Relaxed crystal structures

BeMnS2 (R3m), relaxed in r2SCAN:
{"group": "R3m", "cell": {"a": 3.604, "c": 18.692}, "sites": [["Mn", "3a", 0, 0, 0], ["Be", "3a", 0, 0, 0.497], ["S", "3a", 0, 0, 0.1288], ["S", "3a", 0, 0, 0.6096]]}

BeFeS2 (R3m), relaxed in r2SCAN:
{"group": "R3m", "cell": {"a": 3.544, "c": 18.257}, "sites": [["Fe", "3a", 0, 0, 0], ["Be", "3a", 0, 0, 0.4976], ["S", "3a", 0, 0, 0.1284], ["S", "3a", 0, 0, 0.6135]]}

BeCoS2 (R3m), relaxed in r2SCAN:
{"group": "R3m", "cell": {"a": 3.554, "c": 17.739}, "sites": [["Co", "3a", 0, 0, 0], ["Be", "3a", 0, 0, 0.4995], ["S", "3a", 0, 0, 0.1297], ["S", "3a", 0, 0, 0.6191]]}

CdCoS2 (R3m), relaxed in r2SCAN:
{"group": "R3m", "cell": {"a": 3.916, "c": 19.556}, "sites": [["Co", "3a", 0, 0, 0], ["Cd", "3a", 0, 0, 0.5039], ["S", "3a", 0, 0, 0.1163], ["S", "3a", 0, 0, 0.6329]]}

CdCoS2 (R3m), relaxed in HSE06:
{"group": "R3m", "cell": {"a": 3.971, "c": 19.637}, "sites": [["Co", "3a", 0, 0, 0], ["Cd", "3a", 0, 0, 0.5025], ["S", "3a", 0, 0, 0.118], ["S", "3a", 0, 0, 0.6315]]}

MgCoS2 (R3m), relaxed in r2SCAN:
{"group": "R3m", "cell": {"a": 3.859, "c": 19.062}, "sites": [["Co", "3a", 0, 0, 0], ["Mg", "3a", 0, 0, 0.5007], ["S", "3a", 0, 0, 0.1205], ["S", "3a", 0, 0, 0.6298]]}

HgCoS2 (R3m), relaxed in r2SCAN:
{"group": "R3m", "cell": {"a": 3.909, "c": 19.683}, "sites": [["Co", "3a", 0, 0, 0], ["Hg", "3a", 0, 0, 0.507], ["S", "3a", 0, 0, 0.1143], ["S", "3a", 0, 0, 0.6338]]}

HgMnS2 (R3m), relaxed in r2SCAN:
{"group": "R3m", "cell": {"a": 4.058, "c": 19.907}, "sites": [["Mn", "3a", 0, 0, 0], ["Hg", "3a", 0, 0, 0.5044], ["S", "3a", 0, 0, 0.1206], ["S", "3a", 0, 0, 0.6323]]}

LiFeS2 (R3m), relaxed in r2SCAN:
{"group": "R3m", "cell": {"a": 3.804, "c": 18.974}, "sites": [["Fe", "3a", 0, 0, 0], ["Li", "3a", 0, 0, 0.4909], ["S", "3a", 0, 0, 0.1128], ["S", "3a", 0, 0, 0.624]]}

LiFeS2 (R3m), relaxed in r2SCANh:
{"group": "R3m", "cell": {"a": 3.819, "c": 18.975}, "sites": [["Fe", "3a", 0, 0, 0], ["Li", "3a", 0, 0, 0.4896], ["S", "3a", 0, 0, 0.1127], ["S", "3a", 0, 0, 0.6226]]}

HgMnS2 (I-42d), relaxed in r2SCAN:
{"group": "I-42d", "cell": {"a": 5.751, "c": 11.374}, "sites": [["Mn", "4a", 0, 0, 0], ["Hg", "4b", 0, 0, 0.5], ["S", "8d", 0.2244, 0.25, 0.125]]}

HgMnS2 (Pna21), relaxed in r2SCAN:
{"group": "Pna2_1", "cell": {"a": 6.994, "b": 8.093, "c": 6.652}, "sites": [["Mn", "4a", 0.0802, 0.1254, 0], ["Hg", "4a", 0.0858, 0.6233, 0.0006], ["S", "4a", 0.0715, 0.1139, 0.3592], ["S", "4a", 0.0947, 0.6368, 0.3863]]}

HgMnS2 (C2/m), relaxed in r2SCAN:
{"group": "C2/m", "cell": {"a": 6.883, "b": 3.767, "c": 6.721, "beta": 90.22}, "sites": [["Hg", "2a", 0, 0, 0], ["Mn", "2d", 0, 0.5, 0.5], ["S", "4i", 0.1668, 0, 0.6959]]}
